Relaxed structures: P4/mmm BaNb7O9(001) on P63/mmc SrAgP(10-10)

2 cells of BaNb7O9(001) on 1 of SrAgP(10-10), with [100] along [1-210]; the film is strained by +4.8% and −1.6% in the plane and −0.8% along its normal. The learned potential PET-MAD placed the film on the substrate, for up to three pairs of terminations. DFT then relaxed up to 6 Å on each side of the interface, with the rest of the substrate held and the rest of the film rigid, and the same atoms of each slab alone.

The interface (12 Ag, 2 Ba, 14 Nb, 18 O, 12 P and 12 Sr atoms), relaxed in r2SCAN+rVV10:
70
Lattice="4.394 0 0 0 8.2512 0 0 0 50.4" pbc="T T F"
Ag 2.198 6.186 7.188
P 0.002 6.184 8.17
Sr 2.201 0.007 9.501
Sr 2.197 4.12 9.499
P 4.393 2.064 10.6
Ag 4.392 6.186 10.701
Ag 2.199 2.063 11.963
P 2.195 6.192 11.963
Sr 0 0 13.228
Sr 0 4.126 13.228
P 2.197 2.063 14.496
Ag 2.197 6.188 14.496
Ag 0 2.063 15.765
P 0 6.188 15.765
Sr 2.197 0 17.033
Sr 2.197 4.126 17.033
P 0 2.063 18.302
Ag 0 6.188 18.302
Ag 2.197 2.063 19.57
P 2.197 6.188 19.57
Sr 0 0 20.838
Sr 0 4.126 20.838
P 2.197 2.063 22.107
Ag 2.197 6.188 22.107
Ag 0 2.063 23.375
P 0 6.188 23.375
Sr 2.197 0 24.644
Sr 2.197 4.126 24.644
P 0 2.058 25.897
Ag 0 6.21 25.912
Ag 2.197 2.046 27.16
P 2.197 6.199 27.27
Sr 4.393 4.117 28.334
Sr 4.393 0.016 28.426
P 2.191 2.055 29.68
Ag 4.382 2.176 30.754
O 0.055 6.54 32.847
Ba 2.186 0.282 32.947
O 0.043 2.464 32.911
Ba 2.189 4.402 32.947
O 0.007 0.325 34.807
O 2.211 2.379 34.82
O 0.007 4.45 34.818
O 2.215 6.498 34.8
Nb 0.012 2.387 34.945
Nb 0.016 6.509 34.885
Nb 0.016 0.309 36.908
O 2.211 0.319 36.941
Nb 2.206 2.384 36.913
O 2.211 4.447 36.943
Nb 0.015 4.453 36.913
Nb 2.201 6.509 36.902
O 0.006 0.322 39.017
Nb 0.019 2.383 38.974
O 2.212 2.38 39.004
O 0.006 4.447 39.017
Nb 0.019 6.509 38.974
O 2.212 6.505 39.004
O 2.212 0.32 41.036
O 2.212 4.446 41.036
Nb 0.016 0.313 41.175
Nb 2.204 2.382 41.197
Nb 0.016 4.439 41.175
Nb 2.204 6.508 41.197
Nb 0.025 2.389 43.079
Nb 0.025 6.515 43.079
O 0.006 0.322 43.225
O 2.2 2.38 43.187
O 0.006 4.448 43.225
O 2.2 6.505 43.187

The strained slab of P4/mmm BaNb7O9(001) alone (2 Ba, 14 Nb and 18 O atoms), relaxed in r2SCAN+rVV10:
34
Lattice="4.394 0 0 0 8.2512 0 0 0 24" pbc="T T F"
O 0.056 2.396 6.812
O 0.058 6.52 6.812
Ba 2.177 0.325 6.965
Ba 2.183 4.45 6.964
O 2.214 2.39 8.749
O 2.215 6.516 8.749
O 0.007 0.328 8.753
Nb 0.012 2.392 8.843
O 0.006 4.454 8.753
Nb 0.013 6.517 8.843
Nb 0.013 0.326 10.855
O 2.208 0.328 10.878
Nb 2.201 2.391 10.852
Nb 0.012 4.452 10.855
O 2.209 4.454 10.878
Nb 2.2 6.516 10.852
Nb 0.016 2.392 12.918
O 2.209 2.389 12.947
Nb 0.016 6.518 12.918
O 2.209 6.514 12.947
O 0.004 0.33 12.961
O 0.004 4.456 12.961
O 2.209 0.329 14.979
O 2.209 4.454 14.979
Nb 0.013 0.322 15.118
Nb 2.201 2.391 15.141
Nb 0.013 4.448 15.118
Nb 2.201 6.516 15.141
Nb 0.022 2.398 17.022
Nb 0.022 6.524 17.022
O 2.197 2.388 17.131
O 2.197 6.514 17.131
O 0.003 0.331 17.169
O 0.003 4.457 17.169

The interface (12 Ag, 2 Ba, 14 Nb, 18 O, 12 P and 12 Sr atoms), relaxed in r2SCAN+rVV10:
70
Lattice="4.394 0 0 0 8.2512 0 0 0 50.4" pbc="T T F"
Ag 2.198 6.186 7.41
P 0.002 6.184 8.392
Sr 2.201 0.007 9.723
Sr 2.197 4.12 9.721
P 4.393 2.064 10.822
Ag 4.392 6.186 10.923
Ag 2.199 2.063 12.185
P 2.195 6.192 12.185
Sr 0 0 13.45
Sr 0 4.126 13.45
P 2.197 2.063 14.718
Ag 2.197 6.188 14.718
Ag 0 2.063 15.987
P 0 6.188 15.987
Sr 2.197 0 17.255
Sr 2.197 4.126 17.255
P 0 2.063 18.523
Ag 0 6.188 18.523
Ag 2.197 2.063 19.792
P 2.197 6.188 19.792
Sr 0 0 21.06
Sr 0 4.126 21.06
P 2.197 2.063 22.329
Ag 2.197 6.188 22.329
Ag 0 2.063 23.597
P 0 6.188 23.597
Sr 2.197 0 24.866
Sr 2.197 4.126 24.866
P 0 2.044 26.124
Ag 0 6.252 26.133
Ag 2.197 1.984 27.374
P 2.197 6.209 27.49
Sr 0 4.143 28.485
Sr 4.393 8.224 28.777
P 2.194 1.999 29.882
Ag 4.39 2.402 30.905
O 2.186 7.128 32.63
O 4.384 0.909 32.722
Nb 2.19 0.951 32.733
O 2.182 3.024 32.75
O 4.379 5.037 32.676
Nb 2.202 5.082 32.776
Nb 4.379 0.939 34.728
Nb 4.374 5.065 34.689
Nb 2.189 7.122 34.695
Nb 2.191 2.987 34.756
O 4.386 3 34.828
O 4.386 7.125 34.808
O 2.182 7.125 36.836
Nb 2.193 0.933 36.861
O 4.388 0.925 36.868
O 2.181 2.998 36.869
Nb 2.198 5.065 36.855
O 4.392 5.064 36.855
O 4.387 2.997 38.9
O 4.387 7.123 38.9
Nb 4.376 0.932 38.965
Nb 2.191 2.996 38.959
Nb 4.376 5.058 38.965
Nb 2.191 7.122 38.959
Nb 2.188 0.936 40.943
Nb 2.188 5.062 40.943
O 4.384 0.936 41.057
O 2.183 2.997 41.06
O 4.384 5.062 41.057
O 2.183 7.123 41.06
Ba 4.385 3 42.833
Ba 4.385 7.125 42.833
O 2.187 0.936 42.967
O 2.187 5.062 42.967

The strained slab of P4/mmm BaNb7O9(001) alone (2 Ba, 14 Nb and 18 O atoms), relaxed in r2SCAN+rVV10:
34
Lattice="4.394 0 0 0 8.2512 0 0 0 24" pbc="T T F"
O 4.388 0.943 6.908
O 2.192 3.006 6.874
O 4.382 5.07 6.908
O 2.192 7.131 6.873
Nb 2.194 0.942 6.997
Nb 2.214 5.068 6.997
Nb 4.388 0.942 8.896
Nb 2.196 3.006 8.918
Nb 4.38 5.068 8.896
Nb 2.196 7.132 8.917
O 4.393 3.006 9.03
O 4.393 7.131 9.029
O 2.19 3.005 11.049
O 2.19 7.131 11.049
O 0.001 0.943 11.064
Nb 2.2 0.943 11.064
O 0.005 5.068 11.064
Nb 2.206 5.068 11.063
O 0.002 3.006 13.098
O 0.002 7.132 13.098
Nb 4.385 0.942 13.163
Nb 2.2 3.005 13.157
Nb 4.385 5.067 13.163
Nb 2.2 7.131 13.157
Nb 2.197 0.945 15.141
Nb 2.197 5.071 15.141
O 4.393 0.946 15.255
O 2.192 3.006 15.257
O 4.393 5.071 15.255
O 2.192 7.132 15.257
Ba 4.394 3.009 17.03
Ba 4.394 7.135 17.03
O 2.195 0.945 17.165
O 2.195 5.071 17.165
